Relaxed structures from a DFT study of these cases:
- an O vacancy with added F near the interface of amorphous Al2O3 on bixbyite In2O3(001)
- an O vacancy near the interface of amorphous Al2O3 on bixbyite In2O3(001)

They can include metastable forms and reference structures, such as a clean host or a free molecule. Learned potentials proposed many of the starting structures, and made any amorphous part.

A periodic cell (Al44FIn48O137, net moment 1 μB), relaxed in r2SCAN:
230
Lattice="10.1571 0 0 0 10.1571 0 0 0 26.5713" pbc="T T T"
O 6.509 4.044 0.101
O 1.967 4.52 0.252
O 3.887 9.468 0.332
In 2.68 7.768 0.945
In 7.882 2.697 1.109
In 0.094 4.96 1.077
In 7.611 7.756 1.138
In 0.217 9.834 1.06
In 5.293 0.571 1.243
In 2.711 2.793 1.227
In 5.355 5.436 1.251
O 9.318 1.246 2.078
O 1.206 6.442 2.128
O 6.315 9.098 2.12
O 4.209 4.033 2.215
O 4.012 6.793 2.32
O 1.726 9.17 2.395
O 3.664 1.339 2.53
O 8.743 4.139 2.467
O 6.799 6.341 2.511
O 9.081 8.663 2.454
O 6.508 1.746 2.608
O 1.372 3.64 2.665
In 7.83 0.126 3.315
In 2.661 5.249 3.309
In 0.484 7.765 3.642
In 9.979 2.678 3.673
In 5.519 7.763 3.659
In 4.92 2.678 3.753
In 2.663 0.157 3.978
In 7.795 5.227 4.048
O 4.001 8.727 4.746
O 1.349 1.704 4.82
O 6.445 3.682 4.814
O 9.108 6.813 4.788
O 6.79 9.197 4.84
O 8.743 1.272 4.859
O 3.657 4.14 4.894
O 1.731 6.358 4.874
O 9.21 4.034 5.247
O 6.321 6.441 5.222
O 1.248 9.113 5.197
O 4.096 1.337 5.262
In 0.153 0.497 6.214
In 2.684 2.702 6.21
In 7.776 2.7 6.217
In 5.222 4.902 6.224
In 0.158 5.589 6.208
In 2.671 7.784 6.206
In 7.758 7.783 6.191
In 5.223 9.968 6.191
O 6.326 1.367 7.171
O 1.264 4.05 7.193
O 4.101 6.442 7.182
O 9.185 9.122 7.172
O 8.733 6.361 7.544
O 3.64 9.208 7.547
O 1.712 1.285 7.584
O 9.108 1.732 7.637
O 6.793 4.125 7.552
O 6.412 8.751 7.604
O 4.02 3.656 7.661
O 1.345 6.827 7.654
In 7.736 0.175 8.373
In 2.684 5.232 8.403
In 0.49 2.719 8.748
In 4.88 7.79 8.725
In 9.943 7.783 8.741
In 5.563 2.703 8.764
In 2.68 0.175 9.102
In 7.767 5.247 9.075
O 6.423 6.829 9.84
O 6.787 1.28 9.943
O 4.01 1.737 9.948
O 9.113 3.676 9.873
O 3.661 6.346 9.938
O 1.301 8.768 9.939
O 8.681 9.208 9.914
O 1.71 4.151 9.984
O 6.361 4.066 10.301
O 9.195 6.452 10.336
O 4.075 9.137 10.323
O 1.243 1.378 10.361
In 2.687 7.746 11.208
In 0.02 10.052 11.204
In 5.194 0.525 11.317
In 2.672 2.712 11.34
In 7.766 2.726 11.27
In 0.135 4.909 11.294
In 5.26 5.606 11.274
In 7.729 7.79 11.281
O 4.14 4.054 12.189
O 6.299 9.139 12.239
O 9.17 1.391 12.378
O 1.234 6.519 12.388
O 6.411 1.813 12.644
O 8.733 4.146 12.639
O 6.781 6.39 12.628
O 9.167 8.785 12.628
F 1.785 9.306 12.58
O 1.348 3.718 12.745
O 4.003 6.904 12.676
O 3.577 1.317 12.866
In 7.682 0.139 13.426
In 2.739 5.303 13.399
In 4.914 2.749 13.845
In 9.977 2.787 13.899
In 0.325 7.688 13.883
In 5.487 7.772 13.935
In 7.82 5.309 14.156
In 2.554 0.193 14.37
O 3.764 4.213 14.821
O 8.852 6.97 14.928
O 6.961 8.986 14.893
O 4.124 9.07 14.999
O 1.048 1.565 15.119
O 6.695 3.587 15.095
O 8.648 1.153 15.198
O 5.759 1.262 15.227
O 0.974 9.142 15.201
O 9.312 4.182 15.344
O 6.035 6.15 15.275
O 2.166 6.327 15.311
Al 7.219 2.014 15.789
Al 7.97 8.108 15.972
Al 4.762 0.136 16.111
Al 10.082 0.25 16.056
O 3.312 1.156 16.313
Al 6.028 4.747 16.286
Al 3.079 4.88 16.311
O 1.581 3.902 16.471
Al 0.009 4.744 16.749
Al 1.887 2.117 16.756
Al 1.739 7.117 16.844
O 9.15 9.071 16.912
O 4.635 4.06 17.132
O 0.116 6.468 17.237
O 7.47 4.868 17.409
O 7.063 7.602 17.376
O 0.604 1.084 17.538
O 7.286 2.053 17.555
O 5.575 9.878 17.59
O 2.9 6.034 17.714
O 1.488 8.478 17.971
O 9.747 3.916 18.347
Al 9.863 8.153 18.347
Al 7.988 3.446 18.435
Al 7.595 6.315 18.415
O 2.442 2.773 18.491
Al 4.168 3.183 18.583
Al 5.853 8.286 18.589
Al 6.508 0.8 18.72
O 4.14 7.99 18.98
Al 0.757 0.717 19.276
Al 2.594 8.709 19.346
O 5.004 1.787 19.379
Al 1.093 3.592 19.38
O 6.196 6.571 19.396
Al 3.412 6.217 19.458
O 8.904 6.964 19.45
O 6.822 9.393 19.605
O 9.757 9.531 19.602
O 6.917 3.892 19.729
O 4.294 4.54 19.688
O 2.452 0.258 19.753
O 7.719 1.438 20.023
O 0.309 2.189 20.188
O 1.884 4.862 20.294
O 2.099 7.312 20.285
Al 5.957 5.297 20.608
Al 8.244 9.828 20.662
Al 3.943 0.998 20.778
Al 6.505 2.552 20.928
O 4.302 6.276 21.214
Al 8.579 6.783 21.261
Al 3.705 4.215 21.446
O 3.114 2.46 21.521
Al 9.29 2.266 21.59
Al 1.666 6.162 21.648
O 5.553 1.212 21.735
O 7.326 5.669 21.727
O 5.463 3.936 21.806
O 7.909 8.369 21.799
O 3.741 9.496 21.766
O 9.18 0.531 22.013
O 10.059 6.112 22.005
O 7.778 2.942 22.105
Al 4.002 7.726 22.208
O 0.169 3.394 22.517
O 2.529 4.669 22.72
Al 1.845 2.852 22.832
O 1.495 0.971 22.935
O 2.405 7.354 22.853
Al 6.948 4.224 23.097
Al 2.939 0 23.199
Al 6.959 8.29 23.349
Al 0.013 0.07 23.402
Al 9.957 4.955 23.413
Al 5.744 1.18 23.484
O 5.234 7.747 23.489
O 0.116 8.565 23.943
O 6.919 10.019 23.977
O 4.118 0.921 24.114
O 6.178 2.728 24.161
O 8.435 4.66 24.174
O 6.132 5.397 24.154
O 7.963 7.361 24.43
Al 1.763 7.704 24.541
O 1.683 3.138 24.605
O 0.866 5.87 24.552
O 2.502 9.353 24.649
O 9.505 1.058 24.773
Al 4.843 6.356 24.891
Al 2.348 4.87 25.139
O 4.13 4.584 25.309
Al 7.49 5.783 25.274
Al 7.94 0.356 25.375
O 3.146 6.806 25.427
Al 9.457 7.766 25.392
Al 0.484 2.25 25.576
Al 5.288 3.268 25.579
Al 3.24 0.475 25.748
O 6.03 6.737 26.279
O 0.891 8.066 26.308
O 8.623 9.148 26.296
O 4.235 2.008 26.424
O 1.607 1.166 26.52
O 6.949 1.183 26.503
O 9.601 3.229 26.546
O 8.801 6.339 26.539

A periodic cell (Al44FIn48O137, charge +1), relaxed in r2SCAN:
230
Lattice="10.1571 0 0 0 10.1571 0 0 0 26.5713" pbc="T T T"
O 6.502 4.032 0.121
O 1.971 4.528 0.266
O 3.884 9.47 0.345
In 2.682 7.768 0.943
In 7.883 2.695 1.112
In 0.09 4.964 1.071
In 7.605 7.756 1.135
In 0.217 9.832 1.059
In 5.294 0.573 1.244
In 2.709 2.792 1.225
In 5.347 5.432 1.247
O 9.319 1.242 2.091
O 1.201 6.438 2.138
O 6.313 9.097 2.13
O 4.205 4.035 2.226
O 4.008 6.793 2.33
O 1.722 9.168 2.408
O 3.663 1.339 2.54
O 8.746 4.136 2.476
O 6.793 6.34 2.517
O 9.076 8.66 2.463
O 6.508 1.742 2.621
O 1.376 3.632 2.677
In 7.829 0.123 3.313
In 2.656 5.246 3.305
In 0.482 7.764 3.641
In 9.977 2.675 3.671
In 5.518 7.76 3.656
In 4.917 2.677 3.752
In 2.661 0.155 3.978
In 7.792 5.225 4.046
O 1.345 1.701 4.831
O 6.441 3.68 4.821
O 9.108 6.811 4.797
O 4.003 8.724 4.755
O 6.791 9.194 4.848
O 8.741 1.269 4.867
O 3.654 4.139 4.903
O 1.731 6.355 4.882
O 6.319 6.44 5.23
O 1.249 9.11 5.208
O 4.093 1.334 5.272
O 9.205 4.032 5.256
In 0.15 0.496 6.213
In 2.682 2.701 6.21
In 7.774 2.697 6.215
In 5.22 4.898 6.223
In 0.157 5.588 6.206
In 2.67 7.78 6.205
In 7.755 7.78 6.19
In 5.223 9.964 6.189
O 6.326 1.363 7.172
O 1.262 4.048 7.196
O 4.099 6.438 7.187
O 9.182 9.12 7.175
O 8.73 6.36 7.549
O 1.71 1.284 7.591
O 9.107 1.729 7.642
O 6.792 4.122 7.555
O 6.409 8.749 7.61
O 3.638 9.204 7.553
O 4.018 3.654 7.667
O 1.342 6.824 7.658
In 7.734 0.172 8.373
In 2.683 5.23 8.401
In 0.489 2.716 8.748
In 4.877 7.788 8.726
In 9.939 7.78 8.74
In 5.564 2.701 8.763
In 2.679 0.173 9.104
In 7.763 5.246 9.076
O 6.42 6.829 9.841
O 6.785 1.28 9.939
O 4.008 1.735 9.945
O 9.111 3.673 9.87
O 3.655 6.348 9.936
O 1.301 8.764 9.934
O 8.683 9.206 9.913
O 1.707 4.147 9.98
O 6.358 4.067 10.299
O 9.194 6.446 10.334
O 4.072 9.138 10.324
O 1.242 1.373 10.363
In 2.687 7.748 11.21
In 0.023 10.043 11.21
In 5.191 0.528 11.321
In 2.671 2.712 11.34
In 7.763 2.725 11.27
In 0.13 4.903 11.294
In 5.257 5.607 11.276
In 7.731 7.788 11.285
O 4.134 4.057 12.182
O 6.305 9.142 12.229
O 9.165 1.387 12.367
O 1.234 6.518 12.375
O 6.405 1.816 12.636
O 8.728 4.145 12.632
O 6.779 6.388 12.622
O 9.177 8.775 12.623
F 1.794 9.306 12.563
O 1.341 3.718 12.734
O 4.002 6.903 12.67
O 3.575 1.32 12.854
In 7.681 0.138 13.429
In 2.733 5.303 13.4
In 4.911 2.748 13.852
In 9.97 2.785 13.9
In 0.336 7.674 13.894
In 5.487 7.767 13.939
In 7.812 5.303 14.158
In 2.552 0.198 14.368
O 3.752 4.209 14.813
O 8.849 6.965 14.911
O 6.966 8.976 14.883
O 4.126 9.074 14.978
O 1.046 1.57 15.108
O 6.685 3.585 15.088
O 8.646 1.158 15.184
O 5.763 1.253 15.211
O 0.964 9.159 15.173
O 9.304 4.179 15.335
O 6.029 6.14 15.266
O 2.142 6.339 15.293
Al 7.215 2.013 15.787
Al 7.975 8.101 15.969
Al 4.763 0.133 16.105
Al 10.079 0.251 16.052
O 3.311 1.157 16.292
Al 6.031 4.746 16.295
Al 3.076 4.864 16.313
O 1.572 3.9 16.455
Al 10.154 4.734 16.749
Al 1.886 2.118 16.754
Al 1.729 7.098 16.85
O 9.153 9.069 16.9
O 4.632 4.052 17.125
O 0.103 6.459 17.228
O 7.475 4.86 17.407
O 7.067 7.592 17.369
O 0.606 1.081 17.53
O 7.28 2.05 17.549
O 5.576 9.873 17.58
O 2.895 6.022 17.705
O 1.484 8.47 17.962
O 9.747 3.907 18.344
Al 9.859 8.158 18.349
Al 7.988 3.433 18.444
Al 7.602 6.309 18.417
O 2.442 2.777 18.48
Al 4.169 3.181 18.586
Al 5.855 8.278 18.587
Al 6.503 0.797 18.718
O 4.138 7.981 18.966
Al 0.757 0.719 19.275
Al 2.595 8.706 19.337
O 4.999 1.781 19.374
Al 1.095 3.592 19.383
O 6.201 6.57 19.394
Al 3.407 6.211 19.458
O 8.908 6.965 19.45
O 6.822 9.392 19.601
O 9.754 9.535 19.596
O 2.453 0.255 19.746
O 6.915 3.895 19.729
O 4.296 4.54 19.687
O 7.717 1.443 20.015
O 0.312 2.19 20.19
O 1.887 4.865 20.292
O 2.099 7.313 20.281
Al 5.958 5.301 20.612
Al 8.242 9.831 20.66
Al 3.945 0.997 20.779
Al 6.51 2.554 20.931
O 4.304 6.278 21.212
Al 8.582 6.786 21.263
O 3.115 2.46 21.522
Al 3.709 4.215 21.451
Al 9.299 2.27 21.597
Al 1.668 6.166 21.647
O 5.557 1.214 21.735
O 7.327 5.673 21.732
O 5.467 3.938 21.81
O 7.911 8.372 21.799
O 3.744 9.498 21.769
O 9.182 0.533 22.012
O 10.062 6.115 22.009
O 7.784 2.945 22.107
Al 4.006 7.727 22.209
O 0.176 3.396 22.524
O 2.533 4.669 22.725
Al 1.851 2.853 22.839
O 1.497 0.973 22.945
O 2.41 7.354 22.855
Al 6.952 4.227 23.098
Al 2.941 0.001 23.202
Al 6.961 8.293 23.348
Al 0.014 0.071 23.402
Al 9.963 4.959 23.415
Al 5.746 1.181 23.484
O 5.236 7.744 23.494
O 0.121 8.568 23.951
O 6.918 10.02 23.981
O 4.12 0.924 24.12
O 6.182 2.727 24.167
O 8.441 4.663 24.178
O 6.135 5.394 24.166
O 7.965 7.367 24.436
Al 1.767 7.705 24.539
O 1.687 3.141 24.616
O 0.869 5.875 24.563
O 2.508 9.351 24.654
O 9.504 1.057 24.779
Al 4.847 6.362 24.893
Al 2.35 4.872 25.148
O 4.133 4.589 25.329
Al 7.498 5.79 25.27
Al 7.939 0.355 25.378
O 3.149 6.811 25.437
Al 9.462 7.769 25.395
Al 0.483 2.248 25.576
Al 5.289 3.268 25.582
Al 3.241 0.473 25.751
O 6.036 6.739 26.289
O 0.891 8.073 26.322
O 8.624 9.148 26.306
O 4.235 2.007 26.433
O 1.605 1.166 26.53
O 6.954 1.175 26.517
O 8.804 6.339 26.545
O 9.605 3.224 26.558

A periodic cell (Al44FIn48O137, charge +1), relaxed in HSE06:
230
Lattice="10.1571 0 0 0 10.1571 0 0 0 26.5713" pbc="T T T"
O 9.591 3.223 -0.002
O 6.455 3.993 0.175
O 1.955 4.503 0.263
O 3.874 9.485 0.362
In 2.683 7.779 0.951
In 7.875 2.689 1.121
In 0.089 4.954 1.079
In 7.615 7.76 1.146
In 0.216 9.84 1.076
In 5.294 0.573 1.249
In 2.714 2.794 1.239
In 5.356 5.434 1.266
O 9.315 1.243 2.106
O 1.196 6.431 2.145
O 6.316 9.095 2.132
O 4.193 4.048 2.242
O 4.008 6.795 2.331
O 1.715 9.169 2.417
O 8.745 4.135 2.483
O 6.796 6.347 2.525
O 9.076 8.668 2.476
O 3.664 1.345 2.552
O 6.499 1.731 2.632
O 1.376 3.63 2.686
In 7.825 0.128 3.322
In 2.651 5.247 3.312
In 0.482 7.762 3.643
In 9.978 2.677 3.678
In 5.519 7.767 3.659
In 4.914 2.682 3.757
In 2.661 0.159 3.985
In 7.793 5.228 4.051
O 1.345 1.702 4.839
O 6.439 3.686 4.823
O 9.109 6.81 4.803
O 4.007 8.73 4.758
O 8.744 1.276 4.87
O 3.655 4.14 4.912
O 1.729 6.36 4.883
O 6.789 9.196 4.851
O 6.321 6.443 5.231
O 1.253 9.114 5.208
O 4.093 1.338 5.276
O 9.203 4.038 5.258
In 0.151 0.5 6.214
In 2.684 2.704 6.214
In 7.774 2.703 6.215
In 5.219 4.904 6.223
In 0.157 5.592 6.208
In 2.67 7.784 6.205
In 7.755 7.785 6.19
In 5.222 9.97 6.19
O 6.329 1.369 7.171
O 1.265 4.055 7.198
O 4.096 6.442 7.187
O 9.18 9.127 7.172
O 1.708 1.291 7.594
O 9.11 1.734 7.638
O 6.79 4.127 7.553
O 8.732 6.369 7.551
O 6.406 8.758 7.606
O 3.638 9.206 7.552
O 4.02 3.663 7.669
O 1.339 6.827 7.652
In 7.733 0.181 8.366
In 2.682 5.237 8.399
In 0.488 2.725 8.745
In 4.875 7.795 8.72
In 9.94 7.786 8.735
In 5.566 2.71 8.759
In 2.679 0.18 9.103
In 7.763 5.252 9.073
O 6.415 6.832 9.834
O 6.785 1.295 9.929
O 4.009 1.74 9.945
O 9.111 3.684 9.867
O 3.654 6.361 9.932
O 1.3 8.771 9.931
O 8.684 9.213 9.897
O 1.702 4.156 9.975
O 6.36 4.077 10.292
O 9.193 6.454 10.329
O 4.07 9.147 10.316
O 1.242 1.383 10.355
In 2.691 7.756 11.206
In 0.015 10.06 11.189
In 5.194 0.537 11.309
In 2.673 2.726 11.335
In 7.76 2.738 11.265
In 0.131 4.914 11.29
In 5.254 5.614 11.271
In 7.723 7.798 11.27
O 4.129 4.072 12.178
O 6.311 9.159 12.213
O 9.158 1.397 12.358
O 1.238 6.531 12.391
F 1.801 9.326 12.54
O 6.4 1.823 12.624
O 8.731 4.154 12.624
O 6.777 6.397 12.609
O 9.166 8.795 12.591
O 1.341 3.735 12.723
O 4.003 6.907 12.665
O 3.573 1.338 12.85
In 7.676 0.149 13.418
In 2.738 5.313 13.411
In 4.91 2.747 13.846
In 9.977 2.793 13.886
In 0.308 7.71 13.86
In 5.492 7.769 13.93
In 7.814 5.306 14.148
In 2.558 0.207 14.36
O 3.76 4.204 14.809
O 8.854 6.967 14.886
O 6.979 8.969 14.859
O 4.141 9.094 14.95
O 1.043 1.579 15.096
O 6.688 3.587 15.084
O 0.953 9.181 15.123
O 8.64 1.158 15.175
O 5.766 1.262 15.209
O 9.305 4.175 15.319
O 6.05 6.14 15.254
O 2.191 6.318 15.328
Al 7.218 2.017 15.787
Al 10.082 0.254 16.032
Al 7.979 8.095 15.955
Al 4.767 0.138 16.095
O 3.308 1.153 16.27
Al 6.034 4.746 16.285
Al 3.079 4.857 16.312
O 1.573 3.891 16.451
Al 1.888 2.112 16.744
Al 10.15 4.716 16.739
Al 1.728 7.05 16.879
O 9.164 9.061 16.877
O 4.638 4.056 17.124
O 0.092 6.437 17.214
O 7.471 4.862 17.407
O 7.074 7.598 17.364
O 0.618 1.068 17.517
O 7.281 2.053 17.55
O 5.573 9.878 17.576
O 2.89 5.989 17.734
O 1.48 8.441 17.963
O 9.745 3.897 18.336
Al 9.852 8.167 18.338
Al 7.984 3.438 18.441
Al 7.605 6.314 18.412
O 2.445 2.771 18.473
Al 4.169 3.186 18.586
Al 5.856 8.282 18.582
Al 6.496 0.803 18.72
O 4.14 7.975 18.957
Al 0.763 0.719 19.265
Al 2.596 8.695 19.334
O 4.994 1.782 19.375
Al 1.098 3.59 19.374
O 6.207 6.572 19.391
O 8.909 6.973 19.443
Al 3.412 6.205 19.47
O 6.823 9.398 19.592
O 9.751 9.543 19.58
O 2.452 0.242 19.742
O 6.92 3.893 19.733
O 4.303 4.537 19.692
O 7.712 1.443 20.023
O 0.311 2.189 20.178
O 1.89 4.862 20.285
O 2.117 7.311 20.293
Al 5.963 5.303 20.612
Al 8.245 9.835 20.652
Al 3.941 0.999 20.783
Al 6.508 2.559 20.937
O 4.308 6.277 21.212
Al 8.585 6.79 21.258
Al 3.71 4.211 21.446
O 3.112 2.459 21.522
Al 9.294 2.268 21.587
O 5.548 1.224 21.74
O 7.332 5.676 21.727
Al 1.678 6.158 21.651
O 5.47 3.944 21.813
O 7.91 8.377 21.794
O 3.742 9.504 21.777
O 9.192 0.532 22.006
O 10.068 6.12 22.002
O 7.781 2.942 22.114
Al 4.004 7.728 22.209
O 0.17 3.399 22.509
O 2.527 4.665 22.711
Al 1.842 2.857 22.832
O 2.417 7.348 22.863
O 1.5 0.978 22.954
Al 6.957 4.232 23.102
Al 2.946 0.009 23.211
Al 6.958 8.309 23.343
Al 0.016 0.081 23.407
Al 9.976 4.964 23.407
Al 5.742 1.195 23.489
O 5.241 7.743 23.488
O 0.133 8.58 23.962
O 6.916 10.033 23.983
O 4.121 0.931 24.13
O 6.179 2.735 24.179
O 8.45 4.691 24.171
O 6.145 5.399 24.176
O 7.97 7.406 24.439
Al 1.777 7.707 24.546
O 1.664 3.151 24.607
O 0.882 5.877 24.558
O 2.518 9.354 24.659
O 9.501 1.063 24.781
Al 4.847 6.354 24.903
Al 2.342 4.867 25.154
Al 7.513 5.835 25.248
O 4.124 4.591 25.311
Al 7.938 0.358 25.382
Al 9.471 7.795 25.405
O 3.155 6.817 25.458
Al 0.477 2.257 25.584
Al 5.276 3.269 25.591
Al 3.235 0.479 25.759
O 6.043 6.724 26.297
O 0.898 8.085 26.333
O 8.632 9.162 26.322
O 4.223 2.008 26.442
O 1.595 1.175 26.539
O 6.955 1.166 26.531
O 8.806 6.358 26.543
